Relaxed point defects in DyY3S6 (P21/m)

Each is one defect in a periodic cell, named by the atoms that it adds and removes. Nearby atoms may have rearranged, and its site needn't be the most stable one. Unless it was free, the lattice is the bulk crystal's, which may come from another functional.

One S vacancy (Dy6S35Y18, charge +2), relaxed in r2SCAN+rVV10:
59
Lattice="-0.0062 0 10.4391 10.6071 0 -0.0063 0 11.5652 0" pbc="T T T"
Y 2.045 6.742 0.026
S 6.61 2.871 0.581
S 6.585 6.743 0.577
S 6.611 10.613 0.58
S 10.207 2.814 1.31
S 10.124 6.745 1.31
S 10.209 10.679 1.309
Y 5.2 4.807 1.944
Y 5.199 8.68 1.944
S 2.406 4.755 1.981
S 2.407 8.726 1.983
Y 5.415 0.961 2.064
S 7.74 0.962 3.236
S 7.707 4.786 3.166
Y 10.523 4.801 3.232
S 7.707 8.705 3.165
Y 10.521 8.688 3.23
Y 10.38 0.96 3.338
S 4.741 2.839 3.894
S 4.795 6.741 3.889
S 4.741 10.647 3.894
S 1.324 2.802 4.573
S 1.296 6.746 4.588
S 1.326 10.686 4.575
Dy 7.333 6.743 5.142
Dy 7.313 2.916 5.222
Dy 7.314 10.572 5.223
Dy 3.274 4.833 5.285
Dy 3.275 8.655 5.28
Dy 3.298 0.96 5.455
S 9.352 4.813 5.748
S 9.352 8.674 5.748
S 9.278 0.961 5.831
S 5.777 4.797 6.541
S 5.779 8.691 6.539
S 5.778 0.962 6.642
Y 0.071 2.892 7.109
Y 0.103 6.745 7.1
Y 0.07 10.598 7.111
S 2.888 6.744 7.262
S 2.861 2.904 7.357
S 2.862 10.58 7.358
S 8.175 2.924 8.351
S 8.199 6.749 8.362
S 8.174 10.572 8.35
Y 5.402 2.894 8.543
Y 5.443 6.743 8.469
Y 5.404 10.59 8.541
S 0.481 0.961 9.048
S 0.45 4.852 9.057
S 0.45 8.634 9.059
S 4.066 4.849 9.848
S 4.064 8.641 9.848
S 3.827 0.963 10.271
Y 8.608 0.962 10.308
Y 1.99 3.029 10.26
Y 1.99 10.458 10.262
Y 8.573 4.826 10.382
Y 8.573 8.661 10.383

One Dy vacancy (Dy5S36Y18, charge -3), loosely relaxed in r2SCAN+rVV10:
59
Lattice="-0.0062 0 10.4391 10.6071 0 -0.0063 0 11.5652 0" pbc="T T T"
S 6.545 2.874 0.567
S 6.583 6.752 0.594
S 6.545 10.624 0.564
S 10.121 2.897 1.306
S 10.12 6.753 1.301
S 10.121 10.609 1.306
S 2.36 0.966 1.885
S 2.385 4.83 1.963
Y 5.184 4.81 1.982
S 2.386 8.666 1.961
Y 5.183 8.698 1.983
Y 5.117 0.968 2.062
S 7.731 0.969 3.157
S 7.733 4.836 3.154
S 7.733 8.672 3.153
Y 0.02 0.969 3.304
Y 10.513 4.826 3.269
Y 10.513 8.678 3.268
S 4.819 2.949 3.872
S 4.784 6.752 3.915
S 4.817 10.554 3.875
S 1.266 2.967 4.608
S 1.294 6.753 4.639
S 1.265 10.536 4.609
Dy 7.304 2.868 5.151
Dy 7.335 6.752 5.161
Dy 7.302 10.634 5.151
Dy 3.267 4.721 5.322
Dy 3.266 8.783 5.325
S 9.361 0.966 5.77
S 9.309 4.834 5.794
S 9.307 8.666 5.794
S 5.808 4.82 6.538
S 5.806 8.681 6.539
S 5.863 0.971 6.555
Y 0.152 2.881 7.116
Y 0.15 10.62 7.116
Y 0.101 6.753 7.151
S 2.894 6.749 7.282
S 2.818 3.004 7.436
S 2.819 10.496 7.437
Y 5.398 2.865 8.44
S 8.217 2.917 8.401
S 8.178 6.755 8.387
Y 5.398 10.638 8.437
S 8.219 10.595 8.401
Y 5.424 6.749 8.496
S 0.45 0.967 9.083
S 0.433 4.847 9.099
S 0.434 8.652 9.101
S 4.075 0.97 9.853
S 4.088 4.848 9.877
S 4.09 8.654 9.874
Y 2.052 2.905 10.349
Y 2.053 10.595 10.349
Y 8.55 0.969 10.416
Y 8.549 4.811 10.412
Y 2.045 6.75 10.423
Y 8.55 8.692 10.411

One Y vacancy (Dy6S36Y17, charge -3), relaxed in r2SCAN+rVV10:
59
Lattice="-0.0062 0 10.4391 10.6071 0 -0.0063 0 11.5652 0" pbc="T T T"
Y 1.997 2.868 0.074
Y 2.028 6.748 0.07
Y 2 10.629 0.073
S 6.571 2.964 0.595
S 6.603 6.746 0.559
S 6.569 10.53 0.594
S 10.115 2.954 1.336
S 10.076 6.751 1.283
S 10.116 10.546 1.336
Y 5.332 0.966 1.904
Y 5.22 4.821 1.936
Y 5.22 8.675 1.935
S 2.432 0.962 2.062
S 2.437 4.825 2.076
S 2.437 8.662 2.075
Y 10.413 0.965 3.143
Y 10.478 4.814 3.227
Y 10.477 8.682 3.227
S 7.661 0.967 3.331
S 7.682 4.831 3.267
S 7.682 8.665 3.265
S 4.822 2.889 3.897
S 4.826 6.748 3.901
S 4.823 10.605 3.896
S 1.234 2.875 4.633
S 1.277 6.751 4.608
S 1.235 10.625 4.632
Dy 3.249 0.965 5.21
Dy 3.251 4.81 5.207
Dy 7.356 6.748 5.241
Dy 3.251 8.688 5.206
Dy 7.359 2.904 5.305
Dy 7.361 10.593 5.304
S 9.383 0.964 5.792
S 9.398 4.842 5.774
S 9.395 8.654 5.774
S 5.734 4.845 6.541
S 5.734 8.654 6.541
S 5.75 0.966 6.557
Y 0.132 6.748 7.142
Y 0.107 2.862 7.2
S 2.923 2.911 7.214
S 2.887 6.748 7.224
Y 0.106 10.634 7.2
S 2.923 10.585 7.215
S 8.121 2.996 8.195
S 8.123 10.51 8.198
S 8.192 6.753 8.335
Y 5.45 2.877 8.524
Y 5.395 6.747 8.489
Y 5.45 10.617 8.523
S 0.561 0.964 9.092
S 0.51 4.82 9.103
S 0.512 8.673 9.103
S 4.054 0.968 9.869
S 3.996 4.836 9.851
S 3.997 8.662 9.851
Y 8.569 4.712 10.294
Y 8.569 8.786 10.295

One interstitial S atom (Dy6S37Y18, charge -1, atomic moments summing to 0.7 μB), loosely relaxed in r2SCAN+rVV10:
61
Lattice="-0.0062 0 10.4391 10.6071 0 -0.0063 0 11.5652 0" pbc="T T T"
Y 2.041 6.758 0.086
Y 2.04 10.583 0.081
S 6.742 2.888 0.548
S 6.622 6.779 0.545
S 6.618 10.567 0.545
S 3.948 2.896 1.307
S 10.1 2.889 1.301
S 10.068 6.764 1.282
S 10.068 10.581 1.283
Y 5.217 8.674 1.94
Y 5.295 0.902 2.001
Y 5.307 4.882 1.997
S 2.318 0.725 2.109
S 2.317 5.033 2.109
S 2.421 8.665 2.089
Y 10.486 0.939 3.245
S 7.727 0.967 3.241
S 7.73 4.813 3.242
Y 10.484 4.836 3.245
S 7.696 8.674 3.22
Y 10.463 8.668 3.246
S 4.839 6.764 3.91
S 4.839 10.579 3.912
S 4.879 2.889 4.079
S 1.284 2.889 4.588
S 1.231 6.764 4.628
S 1.231 10.575 4.631
Dy 3.271 0.946 5.234
Dy 3.271 4.833 5.23
Dy 7.357 6.743 5.228
Dy 3.236 8.67 5.181
Dy 7.356 10.598 5.228
Dy 7.357 2.888 5.296
S 9.375 0.945 5.793
S 9.375 4.824 5.793
S 9.345 8.668 5.788
S 5.781 8.673 6.503
S 5.778 0.955 6.586
S 5.778 4.826 6.584
Y 0.117 2.887 7.109
Y 0.139 6.763 7.144
Y 0.138 10.576 7.146
S 2.907 6.783 7.174
S 2.907 10.563 7.177
S 2.864 2.89 7.276
S 8.172 2.891 8.281
S 8.193 6.754 8.307
S 8.194 10.593 8.31
Y 5.406 6.789 8.458
Y 5.404 10.554 8.458
Y 5.341 2.889 8.565
S 0.475 0.925 9.062
S 0.477 4.846 9.061
S 0.506 8.666 9.096
S 4.025 0.791 9.791
S 4.023 4.996 9.788
S 4.019 8.674 9.868
Y 8.584 0.958 10.307
Y 8.585 4.819 10.302
Y 8.574 8.672 10.318
Y 1.871 2.887 10.363

One interstitial Y atom (Dy6S36Y19, charge +3), loosely relaxed in r2SCAN+rVV10:
61
Lattice="-0.0062 0 10.4391 10.6071 0 -0.0063 0 11.5652 0" pbc="T T T"
Y 1.995 3.02 0.233
Y 1.997 10.466 0.232
S 6.66 2.893 0.516
S 6.612 6.743 0.469
S 6.662 10.588 0.514
S 10.134 6.74 1.248
S 10.095 2.875 1.259
S 10.099 10.612 1.262
Y 5.269 4.836 1.836
Y 5.269 8.652 1.836
Y 5.389 0.959 1.949
S 2.446 0.956 2.029
S 2.448 4.873 2.083
S 2.447 8.599 2.079
S 7.72 4.802 3.117
S 7.718 8.684 3.121
S 7.741 0.959 3.16
Y 10.438 0.962 3.228
Y 10.447 4.824 3.208
Y 10.445 8.654 3.207
S 4.858 2.909 3.778
S 4.89 6.741 3.77
S 4.858 10.572 3.777
S 1.222 2.888 4.54
S 1.217 10.596 4.534
S 1.21 6.742 4.56
Y 3.214 0.956 4.694
Dy 3.261 4.911 4.995
Dy 3.26 8.566 4.994
Dy 7.33 2.913 5.126
Dy 7.36 6.742 5.122
Dy 7.328 10.568 5.13
S 9.324 4.841 5.734
S 9.323 8.638 5.735
S 9.303 0.955 5.775
S 5.798 4.826 6.438
S 5.795 8.657 6.443
S 5.554 0.963 6.561
Y 0.037 2.974 7.045
S 2.894 3.228 7.035
S 2.894 10.258 7.024
Y 0.04 10.505 7.045
Y 0.145 6.741 7.114
S 2.928 6.741 7.095
Dy 2.924 0.959 7.888
S 8.238 2.871 8.291
S 8.207 6.746 8.284
S 8.239 10.616 8.293
Y 5.582 3.028 8.45
Y 5.395 6.734 8.382
Y 5.581 10.461 8.449
S 0.604 0.957 9.023
S 0.533 4.804 9.07
S 0.538 8.672 9.071
S 4.03 4.8 9.8
S 4.029 8.683 9.795
S 4.198 0.965 9.965
Y 8.588 0.958 10.318
Y 8.619 4.85 10.297
Y 8.624 8.631 10.3
Y 2.045 6.736 10.433

S in place of one Dy atom (Dy5S37Y18, charge +1), relaxed in r2SCAN+rVV10:
60
Lattice="-0.0062 0 10.4391 10.6071 0 -0.0063 0 11.5652 0" pbc="T T T"
Y 8.595 0.965 0.028
Y 2.017 6.748 0.025
Y 2.002 2.865 0.141
Y 2.002 10.63 0.139
S 6.532 6.75 0.504
S 6.611 2.897 0.63
S 6.61 10.6 0.627
S 10.112 2.897 1.34
S 10.123 6.752 1.255
S 10.113 10.601 1.338
Y 5.195 4.829 1.902
Y 5.196 8.677 1.905
S 2.371 0.96 2.034
Y 5.156 0.968 2.041
S 2.414 4.845 2.054
S 2.414 8.645 2.051
S 7.733 0.967 3.127
S 7.713 4.891 3.116
S 7.714 8.611 3.114
Y 10.468 4.831 3.272
Y 10.468 8.669 3.273
Y 10.582 0.965 3.352
S 4.816 2.947 3.847
S 4.815 10.55 3.848
S 4.807 6.751 3.857
S 1.234 6.751 4.604
S 1.212 2.977 4.691
S 1.214 10.523 4.694
Dy 7.289 2.977 5.011
Dy 7.289 10.519 5.012
Dy 3.257 4.817 5.089
Dy 3.256 8.682 5.093
Dy 7.304 6.748 5.192
S 9.197 0.962 5.795
S 9.262 4.839 5.79
S 9.262 8.654 5.791
S 3.605 0.968 6.117
S 5.754 4.79 6.527
S 5.753 8.708 6.527
S 5.731 0.969 6.565
Y 10.588 2.874 7.12
Y 0.095 6.747 7.129
Y 10.592 10.621 7.12
S 3.062 2.676 7.212
S 2.884 6.748 7.17
S 3.065 10.821 7.214
S 8.181 2.86 8.398
Y 5.374 6.748 8.42
S 8.19 6.751 8.366
S 8.178 10.646 8.393
Y 5.504 2.933 8.615
Y 5.503 10.561 8.613
S 0.542 4.764 9.037
S 0.54 8.727 9.036
S 0.521 0.964 9.062
S 3.98 4.784 9.781
S 3.978 8.713 9.78
S 4.081 0.969 9.892
Y 8.581 4.828 10.381
Y 8.581 8.67 10.377

S in place of one Dy atom (Dy5S37Y18, charge -1), loosely relaxed in r2SCAN+rVV10:
60
Lattice="-0.0062 0 10.4391 10.6071 0 -0.0063 0 11.5652 0" pbc="T T T"
Y 2.047 2.855 0.036
Y 2.046 10.625 0.033
Y 8.587 0.959 0.059
S 6.547 6.739 0.529
S 6.604 2.879 0.596
S 6.603 10.601 0.597
S 10.141 6.743 1.273
S 10.144 2.896 1.353
S 10.143 10.586 1.351
Y 5.201 4.798 1.903
Y 5.199 8.683 1.904
S 2.38 0.953 1.985
S 2.427 4.841 2.004
S 2.428 8.634 2
Y 5.156 0.961 2.082
S 7.76 0.96 3.13
S 7.724 4.862 3.131
S 7.724 8.623 3.13
Y 0.02 0.957 3.334
Y 10.476 4.833 3.267
Y 10.475 8.648 3.266
S 4.827 2.959 3.845
S 4.825 10.523 3.843
S 4.808 6.74 3.866
S 1.263 3.019 4.646
S 1.263 6.743 4.609
S 1.263 10.463 4.648
Dy 7.292 2.88 5.106
Dy 3.283 4.795 5.122
Dy 3.285 8.688 5.128
Dy 7.293 10.597 5.1
Dy 7.328 6.738 5.169
S 9.316 0.957 5.771
S 9.288 4.809 5.795
S 9.287 8.664 5.797
S 2.458 0.953 6.366
S 5.769 4.783 6.526
S 5.769 8.7 6.523
S 5.898 0.957 6.578
Y 0.097 2.829 7.139
Y 0.09 6.737 7.134
Y 0.093 10.651 7.138
S 2.898 6.739 7.192
S 2.889 2.73 7.462
S 2.892 10.745 7.463
S 8.267 2.891 8.438
Y 5.403 6.741 8.44
S 8.187 6.743 8.374
S 8.266 10.598 8.437
Y 5.556 2.831 8.498
Y 5.556 10.647 8.499
S 0.509 4.809 9.074
S 0.505 8.667 9.071
S 0.451 0.957 9.164
S 4.039 4.761 9.757
S 4.038 8.721 9.755
S 4.126 0.96 9.929
Y 8.588 4.811 10.406
Y 2.045 6.74 10.43
Y 8.585 8.669 10.404

S in place of one Dy atom (Dy5S37Y18, charge -3), loosely relaxed in r2SCAN+rVV10:
60
Lattice="-0.0062 0 10.4391 10.6071 0 -0.0063 0 11.5652 0" pbc="T T T"
Y 8.575 0.969 0.015
S 6.549 2.882 0.561
S 6.594 6.767 0.566
S 6.576 10.62 0.576
S 10.133 2.888 1.321
S 10.125 6.719 1.274
S 10.12 10.57 1.323
S 2.376 0.973 1.902
Y 5.197 8.69 1.94
Y 5.124 0.981 2.042
S 2.397 4.828 1.971
Y 5.206 4.821 1.985
S 2.418 8.61 1.987
S 7.741 0.97 3.125
S 7.713 8.646 3.149
S 7.75 4.844 3.153
Y 0.027 0.923 3.305
Y 10.521 4.784 3.275
Y 10.455 8.585 3.251
S 4.827 10.549 3.836
S 4.837 2.949 3.867
S 4.813 6.749 3.9
S 1.199 10.409 4.505
S 1.301 2.938 4.603
S 1.283 6.711 4.628
Dy 7.318 2.869 5.141
Dy 7.306 10.621 5.114
Dy 7.361 6.739 5.182
Dy 3.259 8.714 5.15
Dy 3.28 4.752 5.299
S 9.334 0.954 5.751
S 9.339 4.787 5.804
S 9.306 8.646 5.797
S 2.483 0.625 6.54
S 5.829 4.833 6.529
S 5.798 8.701 6.511
S 5.895 0.962 6.57
Y 0.228 2.79 7.119
Y 0.115 6.734 7.147
Y 0.165 10.658 7.079
S 2.914 6.832 7.24
S 2.842 3.343 7.505
S 2.84 10.393 7.452
Y 5.429 2.885 8.44
S 8.243 2.891 8.409
S 8.185 6.746 8.367
S 8.259 10.596 8.412
Y 5.426 6.772 8.47
Y 5.527 10.644 8.469
S 0.427 4.838 9.111
S 0.458 8.65 9.092
S 0.449 0.944 9.167
S 4.072 0.962 9.811
S 4.075 8.702 9.827
S 4.123 4.886 9.907
Y 2.058 2.925 10.365
Y 8.559 4.8 10.404
Y 2.047 6.738 10.413
Y 8.581 8.676 10.398
Y 2.034 10.601 10.428

S in place of one Dy atom (Dy5S37Y18, charge -2, atomic moments summing to 0.7 μB), relaxed in r2SCAN+rVV10:
60
Lattice="-0.0062 0 10.4391 10.6071 0 -0.0063 0 11.5652 0" pbc="T T T"
Y 8.583 0.968 0.032
Y 2.039 10.614 0.009
S 6.571 2.881 0.577
S 6.579 6.756 0.555
S 6.59 10.616 0.586
S 10.143 2.885 1.337
S 10.133 6.726 1.276
S 10.132 10.576 1.338
S 2.38 0.962 1.936
Y 5.198 8.688 1.923
S 2.406 4.83 1.983
Y 5.205 4.81 1.958
S 2.422 8.617 1.988
Y 5.137 0.976 2.059
S 7.749 0.966 3.128
S 7.742 4.85 3.145
S 7.716 8.638 3.139
Y 0.03 0.931 3.323
Y 10.507 4.799 3.273
Y 10.461 8.603 3.251
S 4.82 10.536 3.839
S 4.832 2.954 3.864
S 4.81 6.737 3.889
S 1.284 2.963 4.625
S 1.278 6.715 4.624
S 1.23 10.403 4.567
Dy 7.306 2.873 5.127
Dy 3.274 8.682 5.135
Dy 7.295 10.611 5.106
Dy 3.278 4.747 5.249
Dy 7.346 6.736 5.177
S 9.323 0.953 5.76
S 9.317 4.796 5.801
S 9.295 8.653 5.794
S 2.443 0.739 6.411
S 5.809 4.816 6.533
S 5.788 8.699 6.514
S 5.89 0.965 6.575
Y 0.169 2.808 7.131
Y 0.1 6.737 7.145
Y 0.132 10.658 7.102
S 2.905 6.792 7.228
S 2.869 10.543 7.418
S 2.859 3.149 7.502
S 8.252 2.89 8.421
S 8.186 6.745 8.374
S 8.266 10.598 8.422
Y 5.475 2.87 8.471
Y 5.421 6.766 8.462
Y 5.547 10.649 8.479
S 0.457 4.83 9.098
S 0.478 8.663 9.083
S 0.46 0.951 9.16
S 4.062 8.724 9.791
S 4.092 0.962 9.851
S 4.094 4.858 9.86
Y 2.059 2.904 10.407
Y 8.571 4.802 10.408
Y 2.047 6.74 10.418
Y 8.584 8.672 10.401

S in place of one Y atom (Dy6S37Y17, charge +1), relaxed in r2SCAN+rVV10:
60
Lattice="-0.0062 0 10.4391 10.6071 0 -0.0063 0 11.5652 0" pbc="T T T"
Y 1.998 6.735 0.039
Y 8.559 4.8 0.098
Y 8.561 8.673 0.098
Y 1.985 2.96 0.212
Y 1.984 10.511 0.217
S 6.516 2.954 0.508
S 6.513 10.511 0.507
S 6.537 6.736 0.6
S 10.103 6.737 1.349
S 10.111 2.933 1.357
S 10.109 10.543 1.358
Y 5.284 0.949 1.854
Y 5.172 4.813 1.934
Y 5.17 8.662 1.934
S 2.433 0.95 2.105
S 2.416 4.872 2.117
S 2.416 8.592 2.12
S 7.666 0.954 3.191
Y 10.446 0.953 3.164
S 7.708 4.832 3.176
S 7.707 8.639 3.176
Y 10.485 4.808 3.3
Y 10.485 8.66 3.302
S 4.812 2.88 3.866
S 4.811 10.59 3.869
S 4.828 6.737 3.95
S 1.297 2.887 4.575
S 1.295 10.587 4.574
S 1.221 6.735 4.696
Dy 7.3 2.852 5.082
Dy 7.3 10.62 5.082
Dy 3.277 0.955 5.156
Dy 3.279 4.819 5.244
Dy 7.321 6.736 5.196
Dy 3.275 8.656 5.244
S 9.387 0.954 5.754
S 9.285 4.773 5.868
S 9.288 8.699 5.866
S 5.811 0.956 6.575
S 5.84 4.758 6.609
S 5.842 8.717 6.61
Y 0.205 2.924 7.034
Y 0.202 10.554 7.031
S 2.882 2.849 7.222
Y 0.079 6.737 7.225
S 2.88 10.625 7.22
S 2.895 6.737 7.253
S 8.358 2.666 8.406
S 8.351 10.809 8.408
Y 5.275 2.864 8.51
Y 5.387 6.736 8.516
S 8.18 6.74 8.457
Y 5.274 10.609 8.509
S 0.432 0.953 9.078
S 0.453 4.775 9.122
S 0.454 8.695 9.122
S 8.898 0.956 9.495
S 3.881 0.955 9.849
S 3.949 4.827 9.858
S 3.947 8.648 9.858

S in place of one Y atom (Dy6S37Y17, charge -1), loosely relaxed in r2SCAN+rVV10:
60
Lattice="-0.0062 0 10.4391 10.6071 0 -0.0063 0 11.5652 0" pbc="T T T"
Y 1.988 2.875 0.128
Y 8.592 4.79 0.077
Y 2.023 6.735 0.072
Y 8.587 8.691 0.069
Y 1.986 10.598 0.126
S 6.566 3.012 0.568
S 6.567 6.735 0.601
S 6.565 10.464 0.569
S 10.123 2.952 1.373
S 10.106 6.74 1.356
S 10.12 10.522 1.37
Y 5.325 0.956 1.891
Y 5.175 4.835 1.954
Y 5.176 8.644 1.951
S 2.457 0.948 2.104
S 2.425 4.847 2.111
S 2.426 8.616 2.108
Y 10.447 0.95 3.137
S 7.676 0.958 3.247
S 7.719 4.839 3.236
S 7.715 8.633 3.238
Y 10.49 4.789 3.314
Y 10.488 8.686 3.313
S 4.839 2.889 3.866
S 4.839 6.735 3.947
S 4.841 10.583 3.864
S 1.289 2.873 4.619
S 1.291 10.599 4.619
S 1.233 6.738 4.681
Dy 3.274 0.952 5.143
Dy 7.344 2.846 5.197
Dy 3.279 4.809 5.235
Dy 7.345 6.734 5.244
Dy 3.279 8.664 5.232
Dy 7.346 10.624 5.192
S 9.432 0.95 5.735
S 9.339 4.755 5.901
S 9.342 8.711 5.898
S 5.747 0.952 6.491
S 5.802 4.803 6.582
S 5.804 8.67 6.578
Y 0.257 2.835 7.16
S 2.965 2.884 7.199
Y 0.103 6.731 7.214
Y 0.257 10.64 7.16
S 2.965 10.588 7.198
S 2.888 6.737 7.256
S 8.189 2.73 8.179
S 8.188 10.742 8.187
S 8.192 6.74 8.445
Y 5.389 2.824 8.516
Y 5.383 6.736 8.517
Y 5.393 10.646 8.513
S 0.589 0.953 9.075
S 0.469 4.779 9.136
S 0.469 8.688 9.132
S 7.752 0.96 9.278
S 4.007 0.955 9.882
S 3.976 4.812 9.864
S 3.976 8.666 9.862

S in place of one Y atom (Dy6S37Y17, charge -3), loosely relaxed in r2SCAN+rVV10:
60
Lattice="-0.0062 0 10.4391 10.6071 0 -0.0063 0 11.5652 0" pbc="T T T"
Y 2.017 2.874 0.102
Y 2.053 6.741 0.064
Y 8.559 8.714 0.056
Y 2.006 10.622 0.12
S 6.601 2.943 0.617
S 6.586 6.711 0.594
S 6.506 10.401 0.708
S 10.11 6.753 1.329
S 10.136 2.958 1.359
S 10.121 10.554 1.384
Y 5.339 0.934 1.92
Y 5.219 4.788 1.947
Y 5.154 8.596 1.98
S 2.444 0.973 2.111
S 2.447 4.847 2.092
S 2.414 8.648 2.101
Y 10.423 0.982 3.176
Y 10.498 4.826 3.249
S 7.677 0.975 3.329
S 7.695 4.829 3.271
S 7.712 8.617 3.256
Y 10.487 8.694 3.287
S 4.831 2.885 3.902
S 4.83 6.714 3.947
S 4.822 10.575 3.899
S 1.27 10.63 4.645
S 1.244 2.889 4.659
S 1.287 6.77 4.652
Dy 3.264 0.975 5.195
Dy 3.256 4.81 5.239
Dy 3.274 8.682 5.242
Dy 7.338 10.607 5.242
Dy 7.359 2.929 5.3
Dy 7.358 6.747 5.261
S 9.378 0.976 5.846
S 9.416 4.894 5.77
S 9.38 8.72 5.841
S 5.751 0.949 6.495
S 5.732 4.845 6.552
S 5.757 8.658 6.566
Y 0.14 2.896 7.215
S 2.951 2.892 7.233
Y 0.128 6.782 7.188
S 2.959 10.591 7.234
Y 0.229 10.661 7.193
S 2.886 6.75 7.267
S 8.151 3.329 8.152
S 8.141 10.417 8.208
S 8.208 6.842 8.402
Y 5.525 2.798 8.541
Y 5.408 6.738 8.513
Y 5.468 10.657 8.578
S 7.78 0.648 9.124
S 0.59 0.972 9.096
S 0.526 4.84 9.131
S 0.496 8.707 9.149
S 4.031 0.959 9.905
S 4.024 4.799 9.859
S 3.991 8.649 9.872
Y 8.58 4.758 10.353

S in place of one Y atom (Dy6S37Y17, charge -2, atomic moments summing to 0.7 μB), relaxed in r2SCAN+rVV10:
60
Lattice="-0.0062 0 10.4391 10.6071 0 -0.0063 0 11.5652 0" pbc="T T T"
Y 2.003 2.878 0.119
Y 2.039 6.742 0.069
Y 8.575 8.693 0.068
Y 1.995 10.617 0.133
S 6.587 2.966 0.593
S 6.58 6.716 0.596
S 6.535 10.414 0.654
S 10.105 6.745 1.332
S 10.127 2.965 1.364
S 10.118 10.539 1.386
Y 5.336 0.941 1.908
Y 5.209 4.802 1.953
Y 5.165 8.616 1.971
S 2.449 0.966 2.114
S 2.443 4.851 2.102
S 2.42 8.636 2.109
Y 10.431 0.977 3.165
S 7.677 0.974 3.3
S 7.702 4.833 3.265
Y 10.496 4.821 3.272
S 7.714 8.624 3.253
Y 10.49 8.688 3.304
S 4.839 2.885 3.889
S 4.838 6.727 3.944
S 4.832 10.583 3.885
S 1.261 2.89 4.643
S 1.282 10.623 4.633
S 1.271 6.763 4.665
Dy 3.272 0.972 5.177
Dy 3.27 4.812 5.235
Dy 3.283 8.678 5.237
Dy 7.34 10.621 5.222
Dy 7.36 2.908 5.269
Dy 7.356 6.745 5.261
S 9.396 0.967 5.809
S 9.396 4.861 5.813
S 9.368 8.733 5.873
S 5.759 0.953 6.499
S 5.756 4.837 6.566
S 5.78 8.672 6.575
Y 0.18 2.873 7.189
S 2.955 2.893 7.218
Y 0.124 6.772 7.197
S 2.967 10.594 7.218
Y 0.25 10.664 7.181
S 2.89 6.748 7.259
S 8.166 3.137 8.151
S 8.171 10.56 8.237
S 8.2 6.8 8.413
Y 5.464 2.813 8.526
Y 5.394 6.742 8.514
Y 5.436 10.662 8.553
S 0.587 0.969 9.093
S 0.508 4.819 9.128
S 0.487 8.705 9.145
S 7.744 0.757 9.247
S 4.017 0.96 9.899
S 4.005 4.806 9.862
S 3.985 8.661 9.87
Y 8.579 4.752 10.392

Dy in place of one S atom (Dy7S35Y18, charge +1), loosely relaxed in r2SCAN+rVV10:
60
Lattice="-0.0062 0 10.4391 10.6071 0 -0.0063 0 11.5652 0" pbc="T T T"
Y 2.044 6.742 0.013
Y 2 2.897 0.063
Y 8.557 4.899 0.108
Y 8.56 8.61 0.107
Y 2.008 10.587 0.072
Y 8.535 0.96 0.3
S 6.504 6.749 0.531
S 6.527 2.895 0.596
S 6.527 10.614 0.6
S 10.164 6.742 1.348
S 10.127 2.882 1.38
S 10.129 10.603 1.392
Y 5.106 0.967 1.901
Y 5.124 4.849 1.903
Y 5.129 8.651 1.902
S 2.375 0.969 2.052
S 2.404 4.824 2.053
S 2.404 8.672 2.055
S 7.723 4.923 3.04
S 7.726 8.572 3.039
S 7.773 0.968 3.205
Y 10.528 4.827 3.289
Y 10.527 8.65 3.289
Y 10.51 0.955 3.384
S 4.759 2.896 3.828
S 4.763 10.597 3.832
S 4.832 6.75 3.879
S 1.297 2.876 4.624
S 1.303 10.606 4.62
S 1.274 6.74 4.66
Dy 7.231 3.102 4.858
Dy 7.239 10.399 4.862
Dy 3.252 0.964 5.184
Dy 3.288 4.856 5.218
Dy 7.367 6.751 5.186
Dy 3.287 8.631 5.22
S 9.305 4.776 5.775
S 9.309 8.718 5.776
S 5.96 0.969 6.495
S 5.821 4.814 6.51
S 5.826 8.679 6.512
Y 0.336 3.031 7.12
Y 0.34 10.462 7.123
S 2.994 2.867 7.203
Y 0.079 6.745 7.18
S 3.002 10.627 7.2
Dy 8.424 0.965 7.282
S 2.883 6.747 7.252
Y 5.409 6.748 8.442
S 8.208 6.736 8.438
Y 5.381 2.934 8.51
Y 5.388 10.556 8.508
S 8.238 3.044 8.565
S 8.245 10.439 8.561
S 0.339 0.962 8.956
S 0.495 4.824 9.129
S 0.496 8.674 9.128
S 3.969 0.964 9.814
S 3.993 4.812 9.826
S 3.995 8.682 9.827

Dy in place of one S atom (Dy7S35Y18, charge +3), relaxed in r2SCAN+rVV10:
60
Lattice="-0.0062 0 10.4391 10.6071 0 -0.0063 0 11.5652 0" pbc="T T T"
Y 1.973 2.901 0.046
Y 1.958 6.75 0.034
Y 1.973 10.596 0.042
Y 8.523 4.901 0.066
Y 8.524 8.603 0.063
Y 8.541 0.969 0.243
S 6.467 6.756 0.523
S 6.494 2.927 0.576
S 6.496 10.573 0.578
S 10.112 6.754 1.34
S 10.098 2.927 1.359
S 10.096 10.576 1.354
Y 5.131 0.967 1.889
Y 5.1 4.843 1.917
Y 5.1 8.659 1.924
S 2.416 0.961 2.024
S 2.379 4.823 2.057
S 2.377 8.673 2.061
S 7.703 4.971 3.023
S 7.702 8.538 3.029
S 7.727 0.966 3.051
Y 0.018 0.967 3.205
Y 10.533 4.842 3.291
Y 10.533 8.658 3.289
S 4.761 2.876 3.865
S 4.801 6.748 3.907
S 4.764 10.626 3.873
S 1.286 2.887 4.638
S 1.282 10.614 4.642
Dy 7.279 3.088 4.73
S 1.252 6.75 4.659
Dy 7.287 10.407 4.752
Dy 7.317 6.745 5.204
Dy 3.282 0.964 5.27
Dy 3.263 4.842 5.257
Dy 3.263 8.659 5.259
S 9.388 0.965 5.655
S 9.283 4.779 5.771
S 9.287 8.706 5.773
S 5.813 4.76 6.507
S 5.81 8.73 6.508
Y 0.166 2.937 7.155
S 2.88 2.881 7.247
Y 0.057 6.745 7.165
S 2.87 6.746 7.249
Y 0.161 10.563 7.157
S 2.878 10.612 7.249
Dy 7.561 0.977 7.316
Y 5.372 6.744 8.428
S 8.159 6.747 8.394
Y 5.201 3.024 8.549
S 8.199 10.521 8.533
S 8.225 2.981 8.553
Y 5.205 10.471 8.552
S 0.403 0.962 9.108
S 0.428 4.814 9.108
S 0.423 8.679 9.107
S 3.98 0.965 9.816
S 3.923 4.877 9.848
S 3.929 8.62 9.854
